Relaxed structures: C2/c CaAl4O7(100) on F-43m ZnSe(100)

2 cells of CaAl4O7(100) on 6 of ZnSe(100), with [001] along [001]; the film is strained by +3.7% and −4.5% in the plane and +0.6% along its normal. The learned potential PET-MAD placed the film on the substrate, for up to three pairs of terminations. DFT then relaxed up to 6 Å on each side of the interface, with the rest of the substrate held and the rest of the film rigid, and the same atoms of each slab alone.

The interface (48 Al, 12 Ca, 84 O, 42 Se and 42 Zn atoms), relaxed in r2SCAN+rVV10:
228
Lattice="3.9914 3.9914 0 -11.9743 11.9743 0 0 0 50.4" pbc="T T F"
Zn 1.99 2.002 6.674
Zn -2.001 5.994 6.674
Zn -5.993 9.985 6.674
Se -0.246 1.996 6.798
Se -4.238 5.988 6.798
Se 0.238 5.988 6.793
Se -8.229 9.979 6.798
Se -3.754 9.979 6.793
Se -7.745 13.97 6.793
Zn -0.005 3.993 8.261
Zn 3.988 3.991 8.26
Zn -3.996 7.985 8.261
Zn -0.004 7.982 8.26
Zn -7.988 11.976 8.261
Zn -3.995 11.974 8.26
Se -2 4.002 9.689
Se 1.991 3.98 9.689
Se -5.991 7.994 9.689
Se -2.001 7.972 9.689
Se -9.983 11.985 9.689
Se -5.992 11.963 9.689
Zn -1.996 1.996 11.101
Zn 1.996 1.996 11.101
Zn -5.987 5.987 11.101
Zn -1.996 5.987 11.101
Zn -9.979 9.979 11.101
Zn -5.987 9.979 11.101
Se 0 1.996 12.512
Se -3.991 5.987 12.512
Se 0 5.987 12.512
Se -7.983 9.979 12.512
Se -3.991 9.979 12.512
Se -7.983 13.97 12.512
Zn 0 0 13.923
Zn -3.991 3.991 13.923
Zn 0 3.991 13.923
Zn -7.983 7.983 13.923
Zn -3.991 7.983 13.923
Zn -7.983 11.974 13.923
Se -1.996 3.991 15.334
Se 1.996 3.991 15.334
Se -5.987 7.983 15.334
Se -1.996 7.983 15.334
Se -9.979 11.974 15.334
Se -5.987 11.974 15.334
Zn -1.996 1.996 16.745
Zn 1.996 1.996 16.745
Zn -5.987 5.987 16.745
Zn -1.996 5.987 16.745
Zn -9.979 9.979 16.745
Zn -5.987 9.979 16.745
Se 0 1.996 18.157
Se -3.991 5.987 18.157
Se 0 5.987 18.157
Se -7.983 9.979 18.157
Se -3.991 9.979 18.157
Se -7.983 13.97 18.157
Zn 0.068 3.994 19.548
Zn 0.002 0.001 19.558
Zn -7.954 7.993 19.58
Zn -4.045 7.982 19.565
Zn -0.004 7.981 19.558
Zn -8.009 11.967 19.574
Se -1.95 3.988 20.893
Se -2.032 8.011 20.939
Se -5.984 11.973 20.947
Se 2.026 3.958 21.001
Se -10.01 11.96 20.982
Se -5.987 7.992 21.068
Zn -1.886 2.036 22.319
Zn -2.008 5.988 22.268
Zn -2.011 9.924 22.441
Zn -5.96 10.064 22.436
Zn -9.93 13.901 22.444
Zn -6.183 13.926 22.382
Se -3.933 5.719 23.744
Se 0.023 6.114 23.651
Se -8.069 10.047 23.663
Se -8.028 14.143 23.931
Se 0.003 1.939 23.965
Se -3.989 10.133 24.007
Zn 0.949 4.086 24.351
Zn -4.378 7.856 24.451
Zn -8.377 12.061 24.926
Ca -2.339 3.681 25.523
O 2.134 4.063 25.838
O -5.689 7.975 25.913
Ca -7.926 8.73 26.097
O -0.533 4.187 26.818
O -8.619 11.502 26.823
Al -0.523 0.585 27.027
O -2.74 5.519 26.961
Al 1.019 3.533 27.145
O 0.118 6.935 27.062
O -1.61 9.059 27.102
O -5.932 12.903 27.057
O -7.523 15.198 27.114
Al -5.957 6.693 27.165
Al -4.951 9.235 27.151
O -6.439 10.07 27.283
Al -1.083 5.729 27.482
Al -10.014 10.616 27.537
Al -4.05 4.588 27.635
Al -7.027 11.663 27.612
O -3.743 10.567 27.748
O 0.61 1.907 27.817
O 2.089 4.507 28.174
O -4.912 7.767 28.155
O -1.161 5.914 29.306
O -9.746 10.573 29.327
O -3.836 4.587 29.41
O -7.159 11.935 29.364
Al 0.987 1.76 29.64
Al -3.909 10.786 29.64
Al 2.005 4.766 29.877
Al -4.857 7.74 29.888
O -4.456 12.311 30.218
Al -6.015 13.037 30.235
O -9.431 13.239 30.231
O 0.993 3.402 30.338
Al -2.661 5.657 30.261
O -6.27 6.797 30.317
Al -0.056 7.014 30.251
O -4.865 9.462 30.297
Al -8.689 11.695 30.26
O -0.287 0.785 30.375
O 1.486 6.301 30.422
O -3.374 7.195 30.505
Ca -0.802 3.177 31.761
O -2.45 4.818 31.758
O -0.886 7.242 31.76
Ca -2.534 8.887 31.76
Ca -6.789 9.164 31.761
O -8.437 10.805 31.758
O -6.873 13.229 31.76
Ca -8.521 14.875 31.76
O -1.067 1.298 33.211
O 1.588 2.637 33.21
O 0.046 4.824 33.216
O -4.87 5.748 33.211
O -7.054 7.285 33.211
O -4.399 8.624 33.21
O -5.941 10.811 33.216
O -10.857 11.735 33.211
Al -3.314 5.041 33.256
Al -0.658 6.383 33.258
Al -9.302 11.028 33.256
Al -6.646 12.37 33.258
Al 0.605 1.296 33.792
Al 1.584 4.311 33.792
Al -5.383 7.283 33.792
Al -4.403 10.298 33.792
O -2.218 6.193 34.131
O 0.492 7.477 34.133
O -8.205 12.18 34.131
O -5.495 13.464 34.133
O 0.527 1.528 35.565
O 1.807 4.236 35.566
O -5.46 7.515 35.565
O -4.18 10.223 35.566
Al -3.275 3.41 35.907
Al -2.296 6.423 35.904
Al -9.262 9.397 35.907
Al -8.284 12.41 35.904
Al -1.033 1.339 36.439
Al 1.624 2.679 36.441
Al -7.02 7.326 36.439
Al -4.363 8.666 36.441
O -1.737 2.896 36.484
O -3.279 5.083 36.487
O -0.624 6.421 36.489
O -2.806 7.961 36.484
O -7.724 8.883 36.484
O -9.266 11.071 36.487
O -6.612 12.409 36.489
O -8.793 13.948 36.484
O 0.758 2.899 37.938
Ca -0.89 4.545 37.938
O 3.186 4.466 37.936
Ca -1.154 8.812 37.939
O -5.229 8.886 37.938
Ca -6.877 10.532 37.938
O -2.801 10.454 37.936
Ca -7.141 14.8 37.939
O -4.173 6.539 39.032
O -10.161 12.526 39.032
Al 1.092 2.046 39.405
O -2.792 4.264 39.442
O -1.343 6.893 39.394
Al -4.895 8.033 39.405
O -8.779 10.251 39.442
O -7.331 12.88 39.394
Al 2.401 4.664 39.484
Al -3.587 10.651 39.484
O 0.84 5.381 39.592
O -5.148 11.368 39.592
Al -2.775 5.988 39.824
Al -8.763 11.975 39.824
Al 0.266 6.921 40.118
Al -5.721 12.908 40.118
O -0.364 1.68 40.33
O -6.352 7.667 40.33
O 2.23 3.089 40.352
O -3.757 9.076 40.352
O -2.905 6.081 41.561
O -8.892 12.069 41.561
Al -0.601 2.113 42.035
O -1.35 3.671 42.049
O -0.01 7.196 41.999
Al -6.588 8.101 42.035
O -7.337 9.658 42.049
O -5.997 13.183 41.999
Al 2.384 3.187 42.179
Al -3.603 9.174 42.179
Al -2.755 4.55 42.467
Al -8.742 10.537 42.467
O 2.279 4.899 42.59
Al -1.755 6.986 42.639
O -3.708 10.886 42.59
Al -7.742 12.973 42.639
O 0.885 2.562 42.82
O -5.103 8.549 42.82
O -2.172 8.587 42.877
O -8.159 14.574 42.877
Ca 0.195 4.715 43.323
Ca -5.792 10.702 43.323
O -1.878 5.582 43.723
O -7.865 11.57 43.723

The strained slab of C2/c CaAl4O7(100) alone (48 Al, 12 Ca and 84 O atoms), relaxed in r2SCAN+rVV10:
144
Lattice="3.9914 3.9914 0 -11.9743 11.9743 0 0 0 32" pbc="T T F"
O 0.174 2.139 7.125
O -5.813 8.126 7.125
Ca -1.888 3.028 7.49
Ca -7.875 9.015 7.491
O -2.574 5.173 8.023
O -1.51 9.115 7.966
O -8.562 11.16 8.023
O -7.497 15.102 7.966
Al 0.053 0.734 8.21
Al -5.934 6.721 8.21
O 0.028 6.817 8.246
O -5.959 12.804 8.246
Al 1.048 3.166 8.385
Al -4.94 9.153 8.384
Al -4.069 4.539 8.666
Al -10.056 10.526 8.666
O -0.353 4.054 8.787
Al -1.088 5.617 8.81
O -6.34 10.041 8.787
Al -7.075 11.604 8.81
O 2.301 4.501 8.857
O -3.687 10.488 8.857
O 1.198 1.639 9.293
O -4.789 7.626 9.293
O -3.915 4.633 10.492
O -1.321 6.046 10.514
O -9.902 10.62 10.492
O -7.308 12.033 10.515
Al 2.03 4.795 10.733
Al -3.957 10.782 10.733
Al 1.081 1.733 11.031
Al -4.906 7.72 11.031
O 1.459 6.332 11.267
O -4.528 12.319 11.266
O 1.089 3.461 11.398
Al -2.777 5.678 11.443
Al -0.1 7.054 11.368
O -4.898 9.448 11.398
Al -8.764 11.665 11.443
Al -6.088 13.041 11.368
O -0.35 0.826 11.454
O -6.338 6.813 11.454
O -3.499 7.174 11.808
O -9.487 13.161 11.808
Ca -0.805 3.179 12.914
O -2.453 4.82 12.911
O -0.889 7.244 12.912
Ca -2.537 8.89 12.912
Ca -6.792 9.166 12.914
O -8.44 10.807 12.911
O -6.876 13.232 12.912
Ca -8.524 14.877 12.912
O -1.069 1.3 14.363
O 1.586 2.639 14.363
O 0.043 4.827 14.369
Al -3.317 5.044 14.409
O -4.873 5.75 14.364
Al -0.661 6.385 14.411
O -7.057 7.287 14.363
O -4.402 8.626 14.363
O -5.944 10.814 14.369
Al -9.304 11.031 14.409
O -10.86 11.737 14.364
Al -6.648 12.372 14.411
Al 0.602 1.299 14.944
Al 1.581 4.313 14.944
Al -5.385 7.286 14.944
Al -4.406 10.3 14.944
O -2.22 6.195 15.284
O 0.49 7.479 15.285
O -8.208 12.182 15.284
O -5.497 13.466 15.285
O 0.524 1.53 16.718
O 1.804 4.239 16.719
O -5.463 7.518 16.718
O -4.183 10.226 16.719
Al -3.277 3.412 17.06
Al -2.299 6.425 17.057
Al -9.264 9.399 17.06
Al -8.286 12.412 17.057
Al -1.035 1.341 17.591
Al 1.622 2.681 17.594
O -1.74 2.898 17.636
O -3.282 5.086 17.639
O -0.627 6.424 17.641
Al -7.023 7.328 17.591
O -2.809 7.963 17.636
Al -4.365 8.668 17.594
O -7.727 8.886 17.636
O -9.269 11.073 17.639
O -6.614 12.411 17.641
O -8.796 13.95 17.636
O 0.756 2.902 19.09
Ca -0.892 4.547 19.09
O 3.183 4.469 19.089
Ca -1.156 8.815 19.091
O -5.232 8.889 19.09
Ca -6.879 10.534 19.09
O -2.804 10.456 19.089
Ca -7.143 14.802 19.091
O -4.176 6.542 20.184
O -10.163 12.529 20.184
O -1.346 6.895 20.547
O -7.333 12.883 20.547
Al 1.09 2.048 20.557
O -2.794 4.266 20.594
Al 2.398 4.666 20.636
Al -4.897 8.035 20.557
O -8.781 10.253 20.594
Al -3.589 10.653 20.636
O 0.837 5.384 20.744
O -5.15 11.371 20.744
Al -2.778 5.99 20.976
Al -8.765 11.977 20.976
Al 0.263 6.923 21.271
Al -5.724 12.911 21.271
O -0.367 1.682 21.482
O 2.228 3.092 21.504
O -6.354 7.669 21.482
O -3.76 9.079 21.504
O -2.907 6.084 22.713
O -8.894 12.071 22.713
Al -0.603 2.116 23.187
O -1.352 3.673 23.201
O -0.012 7.198 23.151
Al -6.59 8.103 23.187
O -7.339 9.66 23.201
O -6 13.185 23.151
Al 2.381 3.189 23.331
Al -3.606 9.176 23.331
Al -2.758 4.552 23.62
Al -8.745 10.539 23.62
O 2.276 4.902 23.742
O -3.711 10.889 23.742
Al -1.758 6.988 23.791
Al -7.745 12.975 23.791
O 0.882 2.564 23.973
O -5.105 8.552 23.973
O -2.174 8.59 24.029
O -8.162 14.577 24.029
Ca 0.192 4.718 24.476
Ca -5.795 10.705 24.476
O -1.88 5.585 24.875
O -7.867 11.572 24.875

The interface (48 Al, 12 Ca, 84 O, 42 Se and 42 Zn atoms), relaxed in r2SCAN+rVV10:
228
Lattice="3.9914 3.9914 0 -11.9743 11.9743 0 0 0 51.84" pbc="T T F"
Se -0.01 1.993 6.538
Se -4.001 5.985 6.538
Se -7.993 9.976 6.538
Zn -0.003 0.492 8.264
Zn 0 3.499 8.26
Zn -3.995 4.484 8.264
Zn -3.992 7.491 8.26
Zn -7.986 8.475 8.264
Zn -7.983 11.482 8.26
Se -1.997 3.993 9.581
Se 1.991 3.994 9.584
Se -5.989 7.984 9.581
Se -2.001 7.985 9.584
Se -9.98 11.976 9.581
Se -5.992 11.976 9.584
Zn -1.974 5.989 11.011
Zn 1.976 5.99 11.013
Zn -5.965 9.981 11.011
Zn -2.016 9.982 11.013
Zn -9.957 13.972 11.011
Zn -6.007 13.973 11.013
Se 0 1.996 12.418
Se -3.991 5.987 12.418
Se 0 5.987 12.418
Se -7.983 9.979 12.418
Se -3.991 9.979 12.418
Se -7.983 13.97 12.418
Zn 0 0 13.829
Zn -3.991 3.991 13.829
Zn 0 3.991 13.829
Zn -7.983 7.983 13.829
Zn -3.991 7.983 13.829
Zn -7.983 11.974 13.829
Se -1.996 3.991 15.24
Se 1.996 3.991 15.24
Se -5.987 7.983 15.24
Se -1.996 7.983 15.24
Se -9.979 11.974 15.24
Se -5.987 11.974 15.24
Zn -1.996 1.996 16.651
Zn 1.996 1.996 16.651
Zn -5.987 5.987 16.651
Zn -1.996 5.987 16.651
Zn -9.979 9.979 16.651
Zn -5.987 9.979 16.651
Se 0 1.996 18.062
Se -3.991 5.987 18.062
Se 0 5.987 18.062
Se -7.983 9.979 18.062
Se -3.991 9.979 18.062
Se -7.983 13.97 18.062
Zn 0 0 19.473
Zn -3.991 3.991 19.473
Zn 0 3.991 19.473
Zn -7.983 7.983 19.473
Zn -3.991 7.983 19.473
Zn -7.983 11.974 19.473
Se -1.994 3.93 20.894
Se 1.995 4.002 20.9
Se -1.997 7.913 20.854
Se -5.982 7.983 20.867
Se -9.99 12.031 20.893
Se -5.979 12.054 20.869
Zn -5.87 5.923 22.218
Zn -6.025 10.035 22.212
Zn 1.982 2.046 22.33
Zn -2.09 5.94 22.291
Zn -9.941 10.048 22.312
Zn 1.99 5.947 22.358
Se -3.954 9.974 23.515
Se -3.992 5.686 23.738
Se -0.084 5.917 23.741
Se -7.939 10.197 23.718
Se -7.964 13.92 23.722
Se -0.018 2.063 23.816
Zn -4.499 7.827 24.529
Zn -7.52 8.054 24.671
Zn -11.446 11.951 24.837
Zn -0.716 4.076 25.132
Zn -7.694 12.112 25.482
Zn -0.116 7.202 25.777
Se -5.92 8.114 26.306
Se -9.849 11.935 26.516
Se -2.106 3.611 26.907
O -6.907 12.843 27.025
O -1.399 7.153 27.142
Ca -2.708 8.984 27.41
Ca -8.594 14.349 27.929
O -4.844 5.707 28.445
O 2.8 4.615 28.451
O -0.026 4.87 28.463
Al -0.82 6.345 28.608
Al -6.56 12.151 28.575
O 1.304 2.352 28.739
Al -3.363 4.916 28.695
O -3.198 10.866 28.731
O -6.144 10.547 28.79
Al -9.446 10.984 28.849
O -4.362 8.403 28.852
Al 1.296 4.072 29.139
Al -5.527 7.149 29.192
O -11.035 11.398 29.248
Al 0.281 1.047 29.254
Al -4.61 10.064 29.335
O -8.249 12.203 29.398
O -5.432 13.298 29.421
O -2.299 6.015 29.559
O 0.245 7.427 29.572
O 0.181 1.422 30.992
O 1.505 4.104 30.956
O -5.635 7.304 30.993
O -4.451 10.094 31.099
Al -8.383 12.369 31.241
Al -2.467 6.3 31.331
Al 0.505 7.288 31.344
Al -5.339 13.273 31.252
Al 1.344 2.524 31.81
O -9.305 10.972 31.764
O -9.037 13.841 31.83
O -3.464 4.973 31.905
Al 2.66 5.161 31.872
O -0.814 6.304 31.944
O -2.983 7.841 31.886
Al -4.57 8.49 31.862
O -7.851 8.737 31.918
Al -3.207 11.144 31.858
O -6.74 12.409 31.852
O -1.98 2.754 31.953
O 0.574 2.753 33.358
O 3.001 4.321 33.356
Ca -1.074 4.399 33.358
O -5.414 8.741 33.358
Ca -1.338 8.667 33.359
O -2.986 10.308 33.356
Ca -7.061 10.386 33.358
Ca -7.325 14.654 33.359
O -2.939 4.135 34.808
O 0.581 5.251 34.809
O -4.482 6.323 34.814
O -1.603 6.788 34.808
O -8.926 10.122 34.808
O -5.406 11.238 34.809
O -10.469 12.31 34.814
O -7.59 12.775 34.808
Al 0.801 1.894 34.856
Al 2.137 4.544 34.854
Al -5.186 7.881 34.856
Al -3.85 10.531 34.854
Al -2.943 5.809 35.389
Al 0.069 6.786 35.389
Al -8.931 11.796 35.389
Al -5.918 12.774 35.389
O -0.758 1.704 35.729
O 1.952 2.988 35.73
O -6.745 7.691 35.729
O -4.035 8.976 35.73
O -2.72 5.735 37.164
O -0.009 7.018 37.163
O -8.708 11.722 37.164
O -5.996 13.005 37.163
Al -0.837 1.935 37.502
Al 2.176 2.913 37.505
Al -6.824 7.922 37.502
Al -3.811 8.9 37.505
Al -2.903 4.177 38.039
Al -1.569 6.829 38.036
Al -8.89 10.164 38.039
Al -7.556 12.816 38.036
O 0.835 1.933 38.086
O -1.346 3.472 38.081
O 2.172 4.587 38.084
O -5.152 7.92 38.086
O -2.273 8.386 38.081
O -7.334 9.459 38.081
O -3.815 10.574 38.084
O -8.26 14.373 38.081
Ca 0.306 4.324 39.537
O -3.769 4.398 39.535
Ca -5.417 6.043 39.535
O -1.342 5.965 39.534
Ca -5.681 10.311 39.537
O -9.756 10.385 39.535
Ca -11.404 12.031 39.535
O -7.329 11.952 39.534
O 1.278 6.042 40.63
O -4.709 12.029 40.63
O 0.116 2.405 40.992
Al -3.435 3.544 41.002
O 2.66 3.767 41.039
O -5.871 8.392 40.992
Al -9.422 9.531 41.002
O -3.328 9.754 41.039
Al -2.127 6.162 41.081
Al -8.114 12.149 41.081
O -3.688 6.88 41.189
O -9.675 12.867 41.189
Al -1.316 1.5 41.422
Al -7.303 7.487 41.422
Al 1.726 2.433 41.716
Al -4.262 8.42 41.716
O -2.297 4.588 41.949
O -0.9 7.17 41.927
O -8.284 10.575 41.949
O -6.887 13.157 41.927
O -1.445 1.593 43.158
O -7.432 7.58 43.158
O 1.45 2.707 43.596
Al -1.137 7.604 43.633
O -4.537 8.695 43.596
O -1.886 9.161 43.647
Al -7.124 13.591 43.633
O -7.873 15.148 43.647
Al -2.144 4.686 43.777
Al -8.131 10.673 43.777
Al 2.696 4.053 44.065
Al -3.291 10.04 44.065
Al -0.295 2.497 44.236
O -2.248 6.398 44.188
Al -6.283 8.485 44.236
O -8.236 12.385 44.188
O -3.643 4.061 44.418
O -9.63 10.048 44.418
O -0.712 4.099 44.474
O -6.699 10.086 44.474
Ca -4.332 6.214 44.921
Ca -10.319 12.201 44.921
O -0.418 1.094 45.32
O -6.405 7.081 45.32
